Relaxed point defects in SnZrO3 (R-3)

Each is one defect in a periodic cell, named by the atoms that it adds and removes. Nearby atoms may have rearranged, and its site needn't be the most stable one. Unless it was free, the lattice is the bulk crystal's, which may come from another functional.

O in place of one Sn atom (O37Sn11Zr12, charge -2), loosely relaxed in r2SCAN+rVV10:
60
Lattice="-2.7123 -7.8297 6.7608 -8.1369 1.5659 6.7608 -8.1369 -1.5659 -6.7608" pbc="T T T"
Sn -8.281 -4.844 -2.232
O -7.273 -3.14 -1.272
O -10.006 -1.61 -1.222
O -4.484 -1.603 -1.208
O -10.068 -4.711 -1.092
O -12.728 -3.021 -0.965
O -9.959 -7.773 -0.907
Zr -5.452 -3.119 -0.197
Zr -8.176 -1.57 -0.228
Zr -10.883 -3.127 -0.023
Zr -2.717 -1.586 0.095
Zr -10.913 -6.272 0.165
Zr -13.595 -1.546 0.315
O -6.416 -1.619 0.914
O -6.298 -4.682 0.953
O -3.775 -3.165 1.013
O -9.03 -3.05 0.99
O -8.967 -0.008 0.956
O -11.627 -1.593 1.14
O -14.866 0.007 1.1
O -3.714 -0.024 1.103
O -9.054 -6.214 1.218
O -11.705 -4.592 1.183
O -12.035 -7.396 1.345
O -14.503 -3.151 1.281
O -1.205 -1.969 1.3
O -13.581 -0.001 1.846
Sn -5.591 -0.036 2.104
Sn -8.06 -4.552 2.153
Sn -10.719 0.049 2.172
Sn -13.551 -4.829 2.272
Sn -8.062 -7.768 4.483
Sn -10.8 -3.034 4.486
Sn -13.812 -7.868 4.553
Sn -5.438 -3.077 4.659
O -10.016 -7.825 5.478
O -12.71 -6.27 5.539
O -9.94 -4.737 5.507
O -12.736 -3.136 5.486
O -7.165 -6.19 5.637
O -15.465 -4.841 5.699
O -4.54 -4.7 5.742
O -7.299 -3.097 5.693
O -9.91 -1.503 5.662
O -15.536 -7.836 5.851
O -4.485 -7.81 5.881
O -7.24 -0.055 5.867
Zr -10.888 -6.261 6.591
Zr -13.609 -4.7 6.607
Zr -8.166 -4.699 6.656
Zr -5.431 -6.246 6.923
Zr -8.188 -1.556 6.948
Zr -16.306 -6.286 7.048
O -9.135 -6.265 7.718
O -11.798 -4.739 7.695
O -9.096 -3.249 7.835
O -14.357 -6.143 7.874
O -6.506 -4.724 7.91
Sn -10.944 -3.17 8.88
Sn -10.793 -6.271 11.536

Zr in place of one O atom (O35Sn12Zr13, charge +2), loosely relaxed in r2SCAN+rVV10:
60
Lattice="-2.7123 -7.8297 6.7608 -8.1369 1.5659 6.7608 -8.1369 -1.5659 -6.7608" pbc="T T T"
Sn -7.766 -1.52 -4.853
Sn -8.151 -4.607 -2.302
O -12.642 -3.169 -1.295
O -9.95 -1.559 -1.197
O -9.983 -4.648 -1.108
O -7.177 -3.141 -1.121
O -4.515 -1.642 -0.978
Zr -13.658 -1.626 -0.49
Zr -8.095 -1.534 -0.222
Zr -10.876 -3.073 -0.094
Zr -10.933 -6.209 -0.04
Zr -5.46 -3.177 0.131
Zr -2.79 -1.544 0.244
O -9.09 -6.397 0.931
O -11.712 -4.627 1.047
O -14.487 -2.908 0.987
O -12.052 -1.606 0.965
O -11.731 -7.771 1.131
O -6.402 -4.771 1.128
O -9.167 -2.9 1.093
O -6.412 -1.621 1.069
O -8.726 -0.058 1.072
O -0.931 -1.523 1.216
O -3.715 -3.114 1.275
O -3.686 0.034 1.269
Sn -8.288 -4.737 2.13
Zr -12.382 -0.027 2.124
Sn -13.562 -4.5 2.159
Sn -5.622 -0.028 2.281
Sn -9.413 -0.937 2.883
Sn -13.464 -7.75 4.423
Sn -5.584 -3.301 4.523
Sn -8.007 -7.809 4.718
Sn -10.896 -3.102 4.692
O -15.45 -7.806 5.407
O -18.223 -6.253 5.532
O -15.299 -4.724 5.503
O -9.915 -7.749 5.568
O -7.424 0.071 5.648
O -12.674 -6.261 5.746
O -4.595 -4.788 5.711
O -9.938 -4.678 5.737
O -7.34 -3.075 5.742
O -4.737 -7.829 5.8
O -7.234 -6.202 5.775
O -12.728 -3.179 5.783
O -10.044 -1.498 5.851
Zr -16.384 -6.193 6.329
Zr -10.853 -6.235 6.812
Zr -13.601 -4.734 6.81
Zr -8.16 -4.65 6.854
Zr -8.226 -1.531 6.865
Zr -5.467 -6.247 6.984
O -14.765 -6.286 7.834
O -9.095 -6.172 7.945
O -11.848 -4.768 7.917
O -6.364 -4.638 7.946
O -9.017 -3.092 7.976
Sn -10.891 -3.186 9.071
Sn -11.207 -6.26 11.296

Zr in place of one O atom (O35Sn12Zr13, charge -2), loosely relaxed in r2SCAN+rVV10:
60
Lattice="-2.7123 -7.8297 6.7608 -8.1369 1.5659 6.7608 -8.1369 -1.5659 -6.7608" pbc="T T T"
Sn -6.685 -1.608 -4.406
Sn -8.244 -4.735 -2.364
O -9.968 -1.527 -1.343
O -10.085 -4.634 -1.245
O -7.239 -3.207 -1.243
O -12.712 -3.059 -1.186
O -10.147 -7.823 -0.99
O -4.448 -1.677 -1.05
Zr -8.091 -1.52 -0.423
Zr -10.869 -3.034 -0.182
Zr -5.47 -3.174 -0.085
Zr -11.027 -6.161 0.041
Zr -13.677 -1.637 -0.004
Zr -2.802 -1.579 0.329
O -9.103 -6.102 0.913
O -9.069 -2.926 0.906
O -6.433 -1.639 0.897
O -8.755 -0.071 0.905
O -6.352 -4.753 0.994
O -11.768 -1.556 0.983
O -11.697 -4.477 1.054
O -14.492 -3.225 1.094
O -3.831 -3.218 1.183
O -3.75 0.017 1.246
O -12.063 -7.22 1.343
O -1.273 -2.023 1.491
Sn -8.202 -4.559 2.056
Sn -13.497 -4.728 2.228
Sn -5.752 -0.061 2.2
Zr -12.038 0.071 2.2
Sn -9.129 -0.769 2.925
Sn -13.786 -7.789 4.44
Sn -7.819 -7.836 4.526
Sn -5.624 -3.15 4.58
Sn -10.837 -2.978 4.581
O -9.817 -7.754 5.431
O -15.385 -4.821 5.511
O -15.652 -7.83 5.639
O -12.713 -6.297 5.573
O -9.968 -4.69 5.563
O -12.716 -3.172 5.582
O -4.661 -4.704 5.7
O -7.418 -3.072 5.722
O -7.2 -6.156 5.75
O -9.98 -1.472 5.814
O -7.43 0.05 5.971
O -4.577 -7.821 6.054
Zr -10.877 -6.254 6.605
Zr -13.639 -4.735 6.629
Zr -16.448 -6.187 6.681
Zr -8.204 -4.681 6.731
Zr -5.508 -6.218 7.047
Zr -8.293 -1.575 7.078
O -11.851 -4.804 7.742
O -14.596 -6.165 7.781
O -9.186 -6.22 7.821
O -9.169 -3.257 7.94
O -6.539 -4.653 7.981
Sn -11.018 -3.27 8.985
Sn -11.084 -6.311 11.547

Zr in place of one O atom (O35Sn12Zr13, charge +1, atomic moments summing to 0.6 μB), loosely relaxed in r2SCAN+rVV10:
60
Lattice="-2.7123 -7.8297 6.7608 -8.1369 1.5659 6.7608 -8.1369 -1.5659 -6.7608" pbc="T T T"
Sn -8.045 -1.485 -4.544
Sn -8.226 -4.674 -2.303
O -7.196 -3.158 -1.216
O -12.656 -3.108 -1.185
O -10.03 -4.655 -1.105
O -4.493 -1.653 -1.08
O -10.01 -1.564 -1.138
Zr -8.103 -1.549 -0.293
Zr -13.647 -1.617 -0.238
Zr -10.95 -6.214 -0.009
Zr -5.458 -3.178 0.005
Zr -10.877 -3.082 -0.004
Zr -2.801 -1.547 0.186
O -9.097 -6.32 0.975
O -6.356 -4.755 1.041
O -9.081 -2.957 1.042
O -6.401 -1.632 0.966
O -8.689 -0.056 1.003
O -11.723 -4.648 1.105
O -14.512 -3.008 1.101
O -12.002 -1.687 1.136
O -11.806 -7.721 1.153
O -3.731 -3.14 1.179
O -3.706 0.028 1.183
O -1.025 -1.579 1.268
Sn -8.2 -4.687 2.122
Sn -13.574 -4.603 2.222
Zr -12.164 0.041 2.2
Sn -5.653 -0.041 2.214
Sn -9.298 -0.8 2.91
Sn -13.576 -7.828 4.438
Sn -7.982 -7.798 4.623
Sn -5.568 -3.188 4.555
Sn -10.84 -3.06 4.618
O -15.485 -7.83 5.537
O -9.906 -7.772 5.475
O -15.344 -4.768 5.51
O -18.207 -6.262 5.625
O -12.68 -6.29 5.665
O -7.233 -6.172 5.71
O -9.926 -4.679 5.655
O -4.598 -4.738 5.703
O -12.71 -3.179 5.661
O -4.678 -7.82 5.797
O -7.343 -3.04 5.755
O -9.987 -1.486 5.809
O -7.392 0.1 5.814
Zr -16.377 -6.197 6.49
Zr -10.843 -6.25 6.704
Zr -13.584 -4.736 6.71
Zr -8.173 -4.642 6.802
Zr -5.49 -6.24 6.919
Zr -8.237 -1.527 6.947
O -11.827 -4.781 7.818
O -14.688 -6.176 7.866
O -9.106 -6.185 7.865
O -6.399 -4.661 7.928
O -9.067 -3.131 7.963
Sn -10.954 -3.213 9.009
Sn -11.096 -6.275 11.367

Zr in place of one O atom (O35Sn12Zr13, charge -1, atomic moments summing to 0.6 μB), loosely relaxed in r2SCAN+rVV10:
60
Lattice="-2.7123 -7.8297 6.7608 -8.1369 1.5659 6.7608 -8.1369 -1.5659 -6.7608" pbc="T T T"
Sn -6.765 -1.598 -4.445
Sn -8.237 -4.733 -2.348
O -9.961 -1.531 -1.326
O -10.067 -4.643 -1.216
O -7.238 -3.199 -1.23
O -12.687 -3.079 -1.223
O -4.46 -1.666 -1.065
O -10.143 -7.837 -0.981
Zr -8.094 -1.526 -0.396
Zr -10.863 -3.046 -0.175
Zr -5.464 -3.177 -0.069
Zr -13.658 -1.651 -0.1
Zr -11.014 -6.171 0.068
Zr -2.793 -1.574 0.318
O -9.088 -6.115 0.92
O -6.423 -1.632 0.906
O -8.736 -0.068 0.932
O -6.355 -4.745 1.016
O -9.087 -2.897 0.955
O -11.808 -1.576 0.979
O -11.705 -4.49 1.059
O -14.49 -3.192 1.057
O -3.812 -3.201 1.182
O -3.765 0.017 1.242
O -12.034 -7.284 1.347
O -1.216 -1.954 1.449
Sn -8.205 -4.569 2.078
Sn -13.519 -4.686 2.219
Zr -12.139 0.03 2.213
Sn -5.729 -0.049 2.192
Sn -9.207 -0.844 2.874
Sn -13.742 -7.772 4.437
Sn -7.888 -7.804 4.599
Sn -5.601 -3.198 4.566
Sn -10.847 -3.006 4.598
O -9.852 -7.75 5.44
O -15.366 -4.808 5.519
O -15.631 -7.822 5.604
O -12.709 -6.289 5.606
O -9.968 -4.691 5.577
O -12.717 -3.183 5.611
O -7.206 -6.173 5.731
O -4.645 -4.725 5.716
O -7.404 -3.076 5.703
O -9.994 -1.467 5.804
O -4.609 -7.817 6.011
O -7.426 0.082 5.953
Zr -16.435 -6.178 6.635
Zr -10.879 -6.245 6.639
Zr -13.633 -4.739 6.681
Zr -8.194 -4.671 6.73
Zr -8.287 -1.567 7.036
Zr -5.492 -6.218 7.053
O -14.618 -6.2 7.801
O -9.16 -6.215 7.814
O -11.845 -4.796 7.778
O -9.149 -3.236 7.926
O -6.521 -4.647 7.964
Sn -10.988 -3.245 8.994
Sn -11.099 -6.298 11.517

Zr in place of one Sn atom (O36Sn11Zr13, charge +2), loosely relaxed in r2SCAN+rVV10:
60
Lattice="-2.7123 -7.8297 6.7608 -8.1369 1.5659 6.7608 -8.1369 -1.5659 -6.7608" pbc="T T T"
Zr -8.133 -1.566 -5.923
Sn -8.148 -4.71 -2.279
O -7.204 -3.099 -1.2
O -9.93 -1.608 -1.188
O -10.023 -4.73 -1.141
O -12.647 -3.073 -1.099
O -4.451 -1.612 -1.128
O -10.059 -8.021 -0.781
Zr -5.463 -3.151 -0.068
Zr -10.797 -3.106 -0.059
Zr -8.125 -1.557 -0.111
Zr -13.475 -1.587 0.048
Zr -10.866 -6.173 0.057
Zr -2.789 -1.632 0.065
O -6.273 -4.718 1.022
O -9.032 -3.082 1.017
O -6.361 -1.615 1.017
O -8.959 -0.007 1.025
O -9.045 -6.266 1.083
O -11.7 -4.648 1.105
O -14.476 -3.089 1.117
O -3.667 -3.148 1.097
O -11.719 -1.579 1.085
O -3.633 -0.01 1.104
O -11.831 -7.685 1.272
O -0.991 -1.699 1.273
O -14.299 0.005 1.261
Sn -13.559 -4.682 2.23
Sn -8.097 -4.651 2.172
Sn -10.757 0.022 2.175
Sn -5.511 -0.017 2.162
Sn -13.629 -7.834 4.486
Sn -8.112 -7.841 4.487
Sn -10.815 -3.059 4.496
Sn -5.406 -3.163 4.565
O -9.981 -7.829 5.549
O -12.651 -6.243 5.577
O -7.158 -6.222 5.631
O -15.375 -4.771 5.616
O -9.926 -4.721 5.579
O -12.69 -3.115 5.577
O -15.487 -7.825 5.656
O -4.489 -4.781 5.698
O -7.289 -3.089 5.657
O -9.886 -1.477 5.683
O -4.306 -7.825 5.995
O -7.348 0.193 5.984
Zr -13.521 -4.681 6.648
Zr -10.86 -6.277 6.651
Zr -8.179 -4.727 6.675
Zr -16.18 -6.226 6.824
Zr -8.153 -1.651 6.846
Zr -5.504 -6.207 6.858
O -14.425 -6.215 7.834
O -9.082 -6.233 7.782
O -11.777 -4.764 7.784
O -6.402 -4.698 7.863
O -9.026 -3.181 7.859
Sn -10.896 -3.211 8.948
Sn -10.861 -6.263 11.251

Zr in place of one Sn atom (O36Sn11Zr13, charge +1, atomic moments summing to 0.5 μB), loosely relaxed in r2SCAN+rVV10:
60
Lattice="-2.7123 -7.8297 6.7608 -8.1369 1.5659 6.7608 -8.1369 -1.5659 -6.7608" pbc="T T T"
Zr -8.165 -1.565 -6.049
Sn -8.166 -4.687 -2.257
O -7.201 -3.099 -1.159
O -9.926 -1.62 -1.164
O -10.031 -4.73 -1.129
O -12.647 -3.09 -1.113
O -4.461 -1.604 -1.086
O -10.064 -7.993 -0.827
Zr -8.13 -1.56 -0.069
Zr -10.823 -3.103 -0.015
Zr -5.454 -3.144 -0.019
Zr -13.484 -1.592 0.024
Zr -10.875 -6.191 0.051
Zr -2.781 -1.599 0.104
O -6.273 -4.732 1.032
O -9.04 -3.093 1.045
O -8.959 0.013 1.048
O -9.037 -6.273 1.076
O -11.701 -4.659 1.126
O -3.668 -3.159 1.149
O -14.486 -3.108 1.085
O -11.748 -1.606 1.088
O -6.378 -1.625 1.057
O -14.33 0.001 1.194
O -3.678 -0.007 1.167
O -11.81 -7.693 1.277
O -0.956 -1.706 1.256
Sn -13.585 -4.675 2.222
Sn -8.099 -4.688 2.173
Sn -5.54 0 2.221
Sn -10.757 0.078 2.22
Sn -13.613 -7.862 4.496
Sn -8.097 -7.845 4.519
Sn -10.825 -3.041 4.51
Sn -5.392 -3.183 4.552
O -9.986 -7.846 5.56
O -12.652 -6.246 5.571
O -15.376 -4.77 5.603
O -9.921 -4.726 5.571
O -12.7 -3.101 5.584
O -7.293 -3.102 5.621
O -15.445 -7.828 5.66
O -7.156 -6.228 5.653
O -4.514 -4.761 5.729
O -9.933 -1.487 5.695
O -7.34 0.171 5.919
O -4.381 -7.829 6.1
Zr -10.856 -6.275 6.635
Zr -13.529 -4.68 6.633
Zr -8.175 -4.715 6.695
Zr -16.191 -6.234 6.799
Zr -8.157 -1.637 6.779
Zr -5.493 -6.238 6.88
O -14.439 -6.187 7.837
O -9.085 -6.239 7.77
O -11.77 -4.756 7.757
O -9.026 -3.169 7.845
O -6.42 -4.697 7.886
Sn -10.884 -3.23 8.949
Sn -10.526 -6.183 10.936

Sn in place of one O atom (O35Sn13Zr12, charge +2), loosely relaxed in r2SCAN+rVV10:
60
Lattice="-2.7123 -7.8297 6.7608 -8.1369 1.5659 6.7608 -8.1369 -1.5659 -6.7608" pbc="T T T"
Sn -8.343 -1.496 -4.501
Sn -8.121 -4.646 -2.176
O -12.533 -3.219 -1.296
O -9.95 -4.717 -1.049
O -7.228 -3.076 -1.028
O -9.954 -1.575 -1.03
O -4.54 -1.582 -1.029
Zr -13.503 -1.645 -0.596
Zr -10.845 -6.295 0.012
Zr -10.812 -3.159 0.036
Zr -8.135 -1.537 0.039
Zr -2.761 -1.547 0.035
Zr -5.449 -3.111 0.098
O -14.386 -2.869 1.029
O -11.953 -1.619 1.004
O -11.839 -7.742 1.146
O -9.05 -6.368 1.119
O -11.715 -4.713 1.098
O -6.308 -4.718 1.135
O -9.091 -3.062 1.148
O -0.956 -1.567 1.139
O -3.586 0.031 1.15
O -8.969 0.055 1.13
O -3.643 -3.079 1.159
O -6.374 -1.566 1.166
Sn -13.548 -4.713 2.178
Sn -8.154 -4.721 2.238
Sn -10.778 0.05 2.167
Sn -5.438 0.059 2.229
Sn -13.701 -1.3 2.459
Sn -13.399 -7.781 4.528
Sn -5.443 -3.301 4.473
Sn -8.147 -7.814 4.602
Sn -10.88 -3.066 4.573
O -15.372 -7.763 5.551
O -7.224 -6.168 5.647
O -4.454 -4.801 5.632
O -7.28 0.027 5.559
O -10.008 -7.81 5.671
O -4.622 -7.822 5.678
O -12.591 -6.176 5.664
O -15.332 -4.74 5.658
O -9.922 -4.665 5.684
O -12.71 -3.084 5.714
O -7.213 -3.035 5.707
O -9.922 -1.481 5.694
O -18.054 -6.352 5.791
Zr -16.2 -6.197 6.71
Zr -8.13 -4.621 6.745
Zr -5.469 -6.256 6.768
Zr -10.8 -6.214 6.772
Zr -13.498 -4.657 6.791
Zr -8.162 -1.495 6.772
O -6.344 -4.701 7.85
O -14.468 -6.236 7.851
O -9.027 -6.165 7.868
O -11.757 -4.711 7.896
O -8.94 -3.058 7.886
Sn -10.802 -3.103 9.001
Sn -10.972 -6.175 11.287

Sn in place of one O atom (O35Sn13Zr12, charge +4), loosely relaxed in r2SCAN+rVV10:
60
Lattice="-2.7123 -7.8297 6.7608 -8.1369 1.5659 6.7608 -8.1369 -1.5659 -6.7608" pbc="T T T"
Sn -9.206 -1.588 -4.483
Sn -8.029 -4.408 -2.323
O -12.529 -3.198 -1.283
O -9.806 -4.767 -1.102
O -9.839 -1.631 -1.057
O -7.17 -2.97 -1.035
O -4.608 -1.516 -1.048
Zr -13.425 -1.741 -0.312
Zr -10.861 -6.339 -0.189
Zr -2.703 -1.632 -0.193
Zr -10.738 -3.229 -0.043
Zr -5.452 -3.118 0.137
Zr -8.131 -1.551 0.169
O -11.778 -7.804 0.935
O -11.79 -1.661 0.949
O -9.038 -6.674 0.998
O -11.629 -4.796 0.976
O -14.373 -3.075 0.951
O -1.01 -1.668 1.024
O -3.624 -3.028 1.088
O -6.385 -4.699 1.155
O -9.059 -3.134 1.173
O -6.321 -1.549 1.213
O -3.213 -0.01 1.214
O -9.05 -0.03 1.26
Sn -8.632 -8.464 2.09
Sn -13.476 -4.714 2.115
Sn -10.949 -0.132 2.149
Sn -8.222 -4.798 2.204
Sn -5.263 0.003 2.303
Sn -5.526 -3.23 4.432
Sn -13.298 -7.781 4.619
Sn -10.875 -3.252 4.619
Sn -8.304 -7.8 4.826
O -15.333 -7.865 5.448
O -18.042 -6.28 5.4
O -15.186 -4.573 5.414
O -4.645 -7.858 5.489
O -4.483 -4.796 5.498
O -7.305 -3.166 5.645
O -9.878 -1.572 5.591
O -7.302 -6.277 5.669
O -7.182 0.053 5.686
O -10.083 -7.772 5.776
O -9.974 -4.773 5.834
O -12.708 -3.127 5.804
O -12.649 -6.242 5.894
Zr -16.144 -6.134 6.026
Zr -5.436 -6.268 6.609
Zr -8.092 -1.548 6.758
Zr -13.533 -4.651 6.883
Zr -8.144 -4.655 6.855
Zr -10.846 -6.219 7.045
O -14.816 -6.279 7.779
O -6.29 -4.77 7.786
O -8.932 -3.083 7.919
O -8.994 -6.242 7.982
O -11.841 -4.701 8.047
Sn -10.799 -2.975 9.028
Sn -10.929 -6.383 11.163

Sn in place of one O atom (O35Sn13Zr12, charge -2), loosely relaxed in r2SCAN+rVV10:
60
Lattice="-2.7123 -7.8297 6.7608 -8.1369 1.5659 6.7608 -8.1369 -1.5659 -6.7608" pbc="T T T"
Sn -8.821 -1.679 -4.214
Sn -8.105 -4.763 -2.176
O -12.563 -3.195 -1.16
O -4.534 -1.645 -1.202
O -9.943 -1.618 -1.082
O -9.902 -4.803 -1.015
O -7.274 -3.159 -1.032
O -9.865 -7.88 -0.816
Zr -2.764 -1.529 -0.184
Zr -5.441 -3.108 -0.079
Zr -13.486 -1.698 -0.097
Zr -10.78 -3.222 -0.018
Zr -8.177 -1.541 0.044
Zr -10.785 -6.319 0.244
O -3.624 0.041 0.942
O -14.456 -3.247 0.959
O -3.645 -3.055 1.01
O -11.669 -1.683 1
O -6.322 -1.572 1.045
O -6.193 -4.687 1.128
O -9.052 -3.087 1.149
O -1.113 -1.665 1.087
O -8.87 0.037 1.137
O -8.951 -6.262 1.248
O -11.663 -4.689 1.206
O -11.89 -7.693 1.272
Sn -5.39 0.031 2.103
Sn -13.591 -4.696 2.23
Sn -8.021 -4.621 2.282
Sn -11.072 -0.105 2.301
Sn -14.186 -0.422 2.454
Sn -8.342 -7.852 4.35
Sn -10.846 -3.12 4.503
Sn -13.574 -7.805 4.582
Sn -5.425 -3.291 4.578
O -10.185 -7.884 5.532
O -6.858 -5.685 5.461
O -4.499 -7.763 5.649
O -9.913 -4.723 5.59
O -12.699 -3.134 5.613
O -7.335 -2.98 5.559
O -9.902 -1.502 5.581
O -12.605 -6.212 5.658
O -15.313 -4.801 5.742
O -4.293 -4.705 5.731
O -15.462 -7.827 5.757
O -7.202 0.057 5.757
Zr -8.085 -4.62 6.606
Zr -10.811 -6.286 6.739
Zr -5.409 -6.17 6.739
Zr -13.489 -4.675 6.779
Zr -8.17 -1.507 6.815
Zr -16.178 -6.269 6.948
O -8.932 -6.264 7.657
O -11.682 -4.693 7.826
O -8.995 -3.107 7.833
O -14.339 -6.189 7.919
O -6.381 -4.69 7.892
Sn -10.839 -3.043 8.907
Sn -10.756 -6.164 11.4

Sn in place of one O atom (O35Sn13Zr12, charge -4), loosely relaxed in r2SCAN+rVV10:
60
Lattice="-2.7123 -7.8297 6.7608 -8.1369 1.5659 6.7608 -8.1369 -1.5659 -6.7608" pbc="T T T"
Sn -6.265 -1.782 -4.373
Sn -9.074 -2.179 -3.873
O -10.25 -4.783 -1.263
O -12.653 -3.143 -1.213
O -4.526 -1.632 -1.18
O -7.103 -2.929 -1.134
O -9.866 -1.479 -1.134
Zr -10.743 -3.197 -0.27
Zr -2.746 -1.545 -0.166
Zr -5.42 -3.118 -0.02
Zr -13.49 -1.726 0.022
Zr -8.112 -1.515 -0.01
Zr -10.837 -6.218 0.053
O -9.009 -3.119 0.949
O -8.954 -6.2 1.022
O -14.442 -3.323 1.008
O -11.656 -1.649 0.956
O -3.637 -0.02 1.022
O -6.29 -4.708 1.056
O -11.542 -4.54 1.088
O -3.644 -3.04 1.081
O -1.138 -1.756 1.066
O -6.328 -1.612 1.135
O -8.907 -0.005 1.183
O -11.986 -7.304 1.292
Sn -8.137 -4.64 2.158
Sn -5.379 -0.026 2.203
Sn -13.359 -4.818 2.287
Sn -11.032 -0.124 2.251
Sn -15.281 -2.617 3.773
Sn -8.235 -7.789 4.393
Sn -13.593 -7.704 4.557
Sn -10.818 -3.184 4.563
Sn -5.479 -3.241 4.556
O -15.129 -5.081 5.615
O -7.357 -3.085 5.619
O -9.901 -1.532 5.592
O -15.574 -7.915 5.725
O -9.999 -7.775 5.662
O -4.5 -7.756 5.736
O -12.526 -6.228 5.706
O -7.014 -5.893 5.685
O -9.928 -4.731 5.714
O -4.507 -4.708 5.682
O -12.618 -3.149 5.715
O -7.222 -0.008 5.811
O -18.084 -6.338 5.862
Zr -16.204 -6.252 6.756
Zr -13.535 -4.721 6.765
Zr -8.097 -4.68 6.76
Zr -10.821 -6.262 6.892
Zr -5.401 -6.179 6.909
Zr -8.156 -1.574 6.86
O -8.991 -6.253 7.886
O -14.405 -6.243 7.919
O -11.739 -4.72 7.943
O -9.048 -3.109 7.916
O -6.453 -4.712 8.025
Sn -10.864 -3.035 9.004
Sn -10.798 -6.264 11.435

Sn in place of one O atom (O35Sn13Zr12, charge +3, atomic moments summing to 0.5 μB), loosely relaxed in r2SCAN+rVV10:
60
Lattice="-2.7123 -7.8297 6.7608 -8.1369 1.5659 6.7608 -8.1369 -1.5659 -6.7608" pbc="T T T"
Sn -8.434 -1.526 -4.454
Sn -8.156 -4.567 -2.171
O -12.519 -3.237 -1.312
O -4.553 -1.587 -1.054
O -9.953 -4.719 -1.026
O -7.24 -3.036 -1.023
O -9.98 -1.576 -0.987
Zr -13.473 -1.688 -0.617
Zr -10.846 -6.328 0.035
Zr -2.771 -1.557 0.004
Zr -10.801 -3.181 0.065
Zr -5.459 -3.091 0.112
Zr -8.149 -1.517 0.084
O -14.389 -2.84 1.032
O -12.027 -1.6 1.028
O -9.023 -6.382 1.079
O -11.722 -4.733 1.115
O -6.315 -4.714 1.118
O -3.646 -3.076 1.147
O -0.971 -1.559 1.14
O -3.579 0.02 1.133
O -8.993 0.086 1.141
O -11.846 -7.765 1.159
O -9.098 -3.063 1.173
O -6.374 -1.545 1.178
Sn -13.54 -4.798 2.196
Sn -8.147 -4.754 2.237
Sn -10.813 0.117 2.159
Sn -5.417 0.076 2.237
Sn -13.615 -1.553 2.609
Sn -5.445 -3.332 4.461
Sn -13.383 -7.787 4.555
Sn -8.169 -7.8 4.591
Sn -10.856 -3.065 4.578
O -15.367 -7.78 5.541
O -7.227 -6.157 5.641
O -4.441 -4.811 5.638
O -15.308 -4.671 5.573
O -7.258 0.044 5.588
O -10.034 -7.81 5.675
O -4.622 -7.831 5.657
O -12.591 -6.161 5.658
O -9.918 -4.652 5.684
O -12.714 -3.049 5.69
O -7.194 -3.027 5.726
O -9.906 -1.483 5.682
O -18.052 -6.372 5.79
Zr -16.16 -6.121 6.576
Zr -5.472 -6.275 6.738
Zr -8.126 -4.613 6.749
Zr -10.794 -6.204 6.774
Zr -13.464 -4.617 6.777
Zr -8.158 -1.489 6.78
O -14.493 -6.211 7.791
O -9.023 -6.164 7.862
O -11.754 -4.689 7.89
O -6.338 -4.725 7.862
O -8.927 -3.05 7.894
Sn -10.793 -3.082 9.003
Sn -10.964 -6.191 11.273

Sn in place of one O atom (O35Sn13Zr12, charge +1, atomic moments summing to 0.6 μB), loosely relaxed in r2SCAN+rVV10:
60
Lattice="-2.7123 -7.8297 6.7608 -8.1369 1.5659 6.7608 -8.1369 -1.5659 -6.7608" pbc="T T T"
Sn -8.665 -1.572 -4.339
Sn -8.086 -4.696 -2.188
O -12.543 -3.231 -1.285
O -9.932 -4.782 -1.076
O -9.893 -1.603 -1.122
O -7.231 -3.108 -1.024
O -4.555 -1.567 -1.041
Zr -13.458 -1.631 -0.498
Zr -10.779 -3.183 -0.033
Zr -2.764 -1.555 -0.024
Zr -8.138 -1.539 0.016
Zr -10.834 -6.316 0.054
Zr -5.453 -3.124 0.069
O -11.792 -1.638 0.877
O -9.032 -6.359 1.142
O -11.696 -4.701 1.091
O -6.286 -4.717 1.143
O -9.07 -3.082 1.12
O -3.645 -3.079 1.123
O -14.398 -2.809 1.069
O -6.365 -1.577 1.148
O -1.018 -1.616 1.146
O -8.975 0.029 1.104
O -3.564 0.022 1.141
O -11.859 -7.741 1.18
Sn -10.875 -0.08 2.138
Sn -8.139 -4.702 2.232
Sn -13.535 -4.625 2.171
Sn -5.42 0.03 2.224
Sn -14.005 -0.91 2.446
Sn -13.424 -7.746 4.524
Sn -5.425 -3.297 4.49
Sn -8.155 -7.808 4.592
Sn -10.871 -3.093 4.569
O -15.387 -7.754 5.538
O -4.436 -4.805 5.641
O -7.249 0.034 5.593
O -9.989 -7.803 5.668
O -4.604 -7.812 5.677
O -12.561 -6.169 5.667
O -7.22 -6.174 5.651
O -15.314 -4.771 5.683
O -9.911 -4.681 5.688
O -12.704 -3.094 5.698
O -7.206 -3.031 5.715
O -9.902 -1.486 5.671
O -18.048 -6.361 5.83
Zr -8.125 -4.619 6.748
Zr -16.2 -6.237 6.77
Zr -10.799 -6.227 6.815
Zr -5.458 -6.24 6.782
Zr -13.497 -4.673 6.792
Zr -8.141 -1.478 6.783
O -6.33 -4.666 7.84
O -14.432 -6.237 7.855
O -9.006 -6.174 7.879
O -11.736 -4.695 7.894
O -8.936 -3.058 7.881
Sn -10.803 -3.075 8.987
Sn -10.931 -6.179 11.309
